Relaxed structures: R-3m GeSb2Te4(0001) on I-42d CuPN2(100)

2 cells of GeSb2Te4(0001) on 1 of CuPN2(100), with [1-210] along [010]; the film is strained by +4.5% and +3.9% in the plane and −5.2% along its normal. The learned potential PET-MAD placed the film on the substrate, for up to three pairs of terminations. DFT then relaxed up to 6 Å on each side of the interface, with the rest of the substrate held and the rest of the film rigid, and the same atoms of each slab alone.

The interface (16 Cu, 4 Ge, 32 N, 16 P, 8 Sb and 16 Te atoms), relaxed in r2SCAN+rVV10:
92
Lattice="4.45 0 0 0 7.6672 0 0 0 57.6" pbc="T T F"
P 0.564 3.765 7.165
Cu 3.818 0.855 7.799
N 3.849 2.812 7.789
N 1.563 0.782 8.186
N 0.882 5.031 8.203
Cu 2.503 3.93 8.521
N 3.415 6.768 8.696
Cu 0.781 2.259 9.15
P 0.062 5.788 9.385
P 2.212 7.639 9.41
N 1.161 6.663 10.265
N 3.718 4.751 10.424
N 2.987 0.949 10.535
N 1.139 2.889 10.912
Cu 0.006 0.046 11.577
P 2.256 1.918 11.591
P 4.449 3.833 11.569
Cu 2.282 5.669 11.595
N 3.347 2.889 12.369
N 1.489 0.958 12.705
N 0.736 4.792 12.705
N 3.337 6.709 13.082
P 2.225 0 13.818
Cu 0 1.917 13.818
Cu 2.225 3.834 13.818
P 0 5.75 13.818
N 1.113 6.709 14.554
N 2.961 0.958 14.931
N 3.714 4.792 14.931
N 1.113 2.875 15.307
Cu 0 0 16.043
P 2.225 1.917 16.043
P 0 3.834 16.043
Cu 2.225 5.75 16.043
N 3.337 2.875 16.779
N 1.489 0.958 17.155
N 0.736 4.792 17.155
N 3.337 6.709 17.532
P 2.225 0 18.268
Cu 0 1.917 18.268
Cu 2.225 3.834 18.268
P 0 5.75 18.268
N 1.113 6.709 19.004
N 2.961 0.958 19.381
N 3.714 4.792 19.381
N 1.101 2.862 19.733
Cu 0.002 0.034 20.523
P 2.21 1.906 20.516
P 4.443 3.813 20.5
Cu 2.222 5.756 20.565
N 3.315 2.881 21.213
N 1.467 0.947 21.588
N 0.748 4.779 21.596
N 3.376 6.789 21.949
P 2.212 0.028 22.742
Cu 2.267 3.785 22.693
P 4.421 5.757 22.755
N 1.143 6.666 23.443
N 3.656 4.768 23.767
N 2.84 1.036 23.868
Cu 4.208 2.595 23.887
N 1.457 3.292 24.432
Cu 2.017 5.249 24.716
P 1.725 1.757 24.888
Te 1.446 6.113 27.045
Te 3.622 2.385 27.144
Sb 1.462 3.644 28.73
Sb 3.544 7.45 28.732
Te 1.458 0.995 30.637
Te 3.63 4.922 30.679
Ge 3.625 2.296 32.27
Ge 1.4 6.129 32.27
Te 1.411 3.581 33.915
Te 3.636 7.414 33.915
Sb 1.4 1.018 35.83
Sb 3.625 4.852 35.83
Te 3.635 2.299 37.434
Te 1.41 6.132 37.434
Te 1.41 3.586 40.12
Te 3.635 7.42 40.12
Sb 1.403 1.024 41.731
Sb 3.628 4.857 41.731
Te 3.637 2.304 43.644
Te 1.412 6.137 43.644
Ge 1.4 3.574 45.298
Ge 3.625 7.407 45.298
Te 1.416 1.017 46.936
Te 3.641 4.851 46.936
Sb 3.627 2.283 48.876
Sb 1.402 6.116 48.876
Te 1.415 3.567 50.488
Te 3.64 7.401 50.488

The slab of I-42d CuPN2(100) alone (16 Cu, 32 N and 16 P atoms), relaxed in r2SCAN+rVV10:
64
Lattice="4.45 0 0 0 7.6672 0 0 0 32" pbc="T T F"
P 0.564 3.765 7.117
Cu 3.818 0.855 7.75
N 3.849 2.812 7.74
N 1.563 0.782 8.137
N 0.882 5.031 8.154
Cu 2.503 3.93 8.473
N 3.415 6.768 8.647
Cu 0.781 2.259 9.101
P 0.062 5.788 9.336
P 2.212 7.639 9.361
N 1.161 6.663 10.216
N 3.718 4.751 10.375
N 2.987 0.949 10.486
N 1.139 2.889 10.863
Cu 0.006 0.046 11.528
P 2.256 1.918 11.542
P 4.449 3.833 11.52
Cu 2.282 5.669 11.546
N 3.347 2.889 12.32
N 1.489 0.958 12.656
N 0.736 4.792 12.656
N 3.337 6.709 13.033
P 2.225 0 13.769
Cu 0 1.917 13.769
Cu 2.225 3.834 13.769
P 0 5.75 13.769
N 1.113 6.709 14.505
N 2.961 0.958 14.882
N 3.714 4.792 14.882
N 1.113 2.875 15.258
Cu 0 0 15.994
P 2.225 1.917 15.994
P 0 3.834 15.994
Cu 2.225 5.75 15.994
N 3.337 2.875 16.73
N 1.489 0.958 17.107
N 0.736 4.792 17.107
N 3.337 6.709 17.483
P 2.225 0 18.219
Cu 0 1.917 18.219
Cu 2.225 3.834 18.219
P 0 5.75 18.219
N 1.113 6.709 18.955
N 2.961 0.958 19.332
N 3.714 4.792 19.332
N 1.126 2.867 19.686
Cu 0.065 0.068 20.457
P 2.23 1.915 20.477
P 0.027 3.839 20.454
Cu 2.219 5.708 20.493
N 3.368 2.86 21.14
N 0.744 4.808 21.529
N 1.503 0.994 21.624
N 3.391 6.762 21.809
P 4.431 5.783 22.669
P 2.292 7.64 22.686
Cu 2.96 3.487 22.902
N 1.189 6.659 23.372
Cu 0.246 1.872 23.659
N 3.101 0.744 23.869
N 3.756 4.974 23.885
N 1.646 2.983 24.329
Cu 1.628 4.944 24.285
P 2.743 1.962 24.968

The strained slab of R-3m GeSb2Te4(0001) alone (4 Ge, 8 Sb and 16 Te atoms), relaxed in r2SCAN+rVV10:
28
Lattice="4.45 0 0 0 7.6672 0 0 0 38.4" pbc="T T F"
Te 3.666 2.348 7.506
Te 1.441 6.182 7.502
Sb 1.426 3.624 9.128
Sb 3.65 7.456 9.127
Te 1.444 1.054 11.054
Te 3.668 4.887 11.055
Ge 3.65 2.315 12.685
Ge 1.425 6.148 12.685
Te 1.436 3.599 14.33
Te 3.661 7.433 14.33
Sb 1.425 1.037 16.244
Sb 3.65 4.87 16.244
Te 3.66 2.317 17.849
Te 1.435 6.151 17.849
Te 1.435 3.605 20.535
Te 3.66 7.438 20.535
Sb 1.428 1.042 22.146
Sb 3.653 4.876 22.146
Te 3.662 2.323 24.059
Te 1.437 6.156 24.059
Ge 1.425 3.593 25.713
Ge 3.65 7.426 25.713
Te 1.441 1.036 27.35
Te 3.666 4.87 27.35
Sb 3.652 2.301 29.291
Sb 1.427 6.135 29.291
Te 1.44 3.586 30.903
Te 3.665 7.42 30.903
